Relaxed structures: InOBr on Mo0.5W0.5Se2

In the stack, the two sheets are strained by up to about 3% to share a cell.

The stack (Br32In32Mo12O32Se48W12), relaxed in r2SCAN+rVV10:
168
Lattice="13.4117 0 0 3.596 17.2763 0 0 0 26.7391" pbc="T T F"
Se 3.38 1.919 7.01
Se 6.737 1.922 7.014
Se 10.084 1.919 7.016
Se 13.441 1.923 7.009
Se 1.742 4.8 7.011
Se 5.103 4.799 7.009
Se 8.45 4.799 7.018
Se 11.806 4.8 7.012
Se 3.463 7.681 7.006
Se 6.817 7.677 7.016
Se 10.169 7.68 7.013
Se 13.519 7.678 7.015
Se 5.178 10.557 7.01
Se 8.535 10.56 7.014
Se 11.882 10.557 7.016
Se 15.239 10.561 7.009
Se 3.54 13.438 7.011
Se 6.901 13.437 7.009
Se 10.248 13.437 7.018
Se 13.604 13.438 7.012
Se 5.261 16.319 7.006
Se 8.615 16.316 7.016
Se 11.967 16.318 7.013
Se 15.317 16.316 7.015
Mo 0.001 0.003 8.661
Mo 6.708 0.003 8.668
W 1.707 2.874 8.658
Mo 5.073 2.881 8.663
W 8.414 2.874 8.669
Mo 11.779 2.88 8.665
Mo 3.439 5.759 8.656
W 6.776 5.753 8.668
Mo 10.143 5.76 8.667
W 13.482 5.753 8.665
Mo 1.799 8.641 8.661
W 5.143 8.632 8.658
Mo 8.506 8.641 8.668
W 11.847 8.631 8.666
W 3.505 11.512 8.658
Mo 6.871 11.519 8.663
W 10.212 11.512 8.669
Mo 13.577 11.519 8.665
Mo 5.237 14.397 8.656
W 8.574 14.391 8.668
Mo 11.941 14.398 8.667
W 15.28 14.392 8.665
W 6.941 17.27 8.658
W 13.645 17.269 8.666
Se 3.377 1.917 10.305
Se 6.735 1.925 10.323
Se 10.088 1.916 10.316
Se 13.447 1.924 10.315
Se 1.749 4.801 10.301
Se 5.095 4.8 10.318
Se 8.449 4.801 10.317
Se 11.806 4.797 10.322
Se 3.464 7.679 10.301
Se 6.811 7.68 10.319
Se 10.17 7.68 10.318
Se 13.521 7.678 10.318
Se 5.175 10.555 10.305
Se 8.533 10.563 10.323
Se 11.886 10.554 10.316
Se 15.245 10.562 10.315
Se 3.547 13.439 10.301
Se 6.893 13.438 10.318
Se 10.247 13.439 10.317
Se 13.604 13.436 10.322
Se 5.262 16.317 10.301
Se 8.609 16.318 10.319
Se 11.968 16.318 10.318
Se 15.319 16.316 10.318
Br 7.016 0.168 13.808
Br 12.264 1.248 13.81
Br 4.119 2.333 13.816
Br 9.365 3.409 13.809
Br 1.204 4.485 13.82
Br 6.465 5.57 13.808
Br 11.717 6.65 13.807
Br 3.561 7.728 13.824
Br 8.814 8.806 13.808
Br 14.062 9.886 13.81
Br 5.917 10.971 13.816
Br 11.163 12.047 13.809
Br 3.002 13.123 13.82
Br 8.263 14.208 13.808
Br 13.515 15.288 13.807
Br 5.359 16.366 13.824
In 0.309 0.171 15.772
In 5.566 1.25 15.77
In 10.818 2.33 15.769
In 2.661 3.41 15.775
In 7.915 4.49 15.768
In 13.168 5.569 15.771
In 5.013 6.649 15.773
In 10.265 7.729 15.769
In 2.107 8.809 15.772
In 7.364 9.888 15.77
In 12.616 10.968 15.769
In 4.459 12.048 15.775
In 9.713 13.128 15.768
In 14.966 14.208 15.771
In 6.811 15.287 15.773
In 12.063 16.367 15.769
O 9.643 0.71 16.455
O 1.485 1.79 16.456
O 6.74 2.87 16.457
O 11.994 3.949 16.456
O 3.836 5.03 16.455
O 9.09 6.109 16.456
O 14.344 7.188 16.457
O 6.188 8.269 16.456
O 11.441 9.348 16.455
O 3.283 10.428 16.456
O 8.538 11.508 16.457
O 13.792 12.587 16.456
O 5.634 13.668 16.455
O 10.888 14.747 16.456
O 16.142 15.827 16.457
O 7.986 16.907 16.456
O 7.016 0.17 17.115
O 12.27 1.25 17.115
O 4.112 2.33 17.117
O 9.368 3.41 17.115
O 1.209 4.489 17.117
O 6.463 5.569 17.115
O 11.717 6.649 17.115
O 3.561 7.729 17.118
O 8.814 8.808 17.115
O 14.068 9.888 17.115
O 5.91 10.968 17.117
O 11.166 12.048 17.115
O 3.007 13.127 17.117
O 8.261 14.207 17.115
O 13.515 15.287 17.115
O 5.359 16.367 17.118
In 2.938 0.709 17.802
In 8.191 1.791 17.802
In 13.445 2.87 17.802
In 5.287 3.95 17.802
In 10.543 5.029 17.801
In 2.384 6.11 17.802
In 7.639 7.189 17.801
In 12.892 8.269 17.801
In 4.736 9.347 17.802
In 9.989 10.429 17.802
In 15.243 11.508 17.802
In 7.085 12.588 17.802
In 12.341 13.667 17.801
In 4.182 14.748 17.802
In 9.437 15.827 17.801
In 14.69 16.908 17.802
Br 9.643 0.71 19.755
Br 1.485 1.789 19.755
Br 6.738 2.87 19.754
Br 11.994 3.949 19.755
Br 3.836 5.029 19.755
Br 9.09 6.108 19.755
Br 14.343 7.189 19.754
Br 6.187 8.268 19.755
Br 11.441 9.348 19.755
Br 3.283 10.427 19.755
Br 8.536 11.508 19.754
Br 13.792 12.587 19.755
Br 5.634 13.667 19.755
Br 10.888 14.746 19.755
Br 16.141 15.827 19.754
Br 7.985 16.906 19.755
